Relaxed point defects in TaLi3Te4 (P-43m)

Each is one defect in a periodic cell, named by the atoms that it adds and removes. Nearby atoms may have rearranged, and its site needn't be the most stable one. Unless it was free, the lattice is the bulk crystal's, which may come from another functional.

One Te vacancy (Li24Ta8Te31), relaxed in r2SCAN+rVV10:
63
Lattice="13.0387 0 0 0 13.0387 0 13.0387 13.0387 13.0387" pbc="T T T"
Li 6.413 3.3 0.033
Li 3.3 6.413 0.033
Ta 6.3 0.058 0.058
Ta 0.058 6.3 0.058
Ta 6.551 6.551 0.083
Li 2.906 0.197 0.197
Li 0.197 2.906 0.197
Li 9.825 6.354 0.181
Li 6.354 9.825 0.181
Te 7.906 1.524 1.524
Te 1.524 7.906 1.524
Te 8.101 8.101 1.523
Te 11.453 11.453 1.525
Te 11.63 4.761 1.599
Te 4.761 11.63 1.599
Te 5.074 5.074 1.668
Li 13.235 13.235 2.906
Li 13.071 6.413 3.3
Li 6.628 6.628 3.344
Li 6.413 13.071 3.3
Te 14.638 11.63 4.761
Te 11.63 14.638 4.761
Te 11.61 8.026 4.998
Te 8.026 11.61 4.998
Te 8.122 5.095 5.095
Te 14.707 5.074 5.074
Te 5.095 8.122 5.095
Te 5.074 14.707 5.074
Ta 13.097 13.097 6.3
Li 13.219 9.825 6.354
Li 16.339 13.071 6.413
Li 9.825 13.219 6.354
Li 13.071 16.339 6.413
Ta 6.608 6.608 6.608
Li 9.867 6.61 6.61
Ta 13.122 6.551 6.551
Li 16.382 6.628 6.628
Li 6.61 9.867 6.61
Ta 6.551 13.122 6.551
Li 6.628 16.382 6.628
Te 11.559 11.559 7.755
Te 14.563 14.563 7.906
Te 18.036 11.61 8.026
Te 11.61 18.036 8.026
Te 8.124 8.124 8.124
Te 14.561 8.101 8.101
Te 8.101 14.561 8.101
Te 18.133 18.133 8.122
Li 13.019 13.019 9.626
Li 19.393 13.219 9.825
Li 13.219 19.393 9.825
Li 19.648 19.648 9.867
Te 14.563 11.453 11.453
Te 11.453 14.563 11.453
Te 20.793 11.559 11.559
Te 17.8 14.638 11.63
Te 14.638 17.8 11.63
Te 21.065 18.036 11.61
Te 11.559 20.793 11.559
Te 18.036 21.065 11.61
Ta 12.779 12.779 12.779
Li 22.665 13.019 13.019
Li 13.019 22.665 13.019
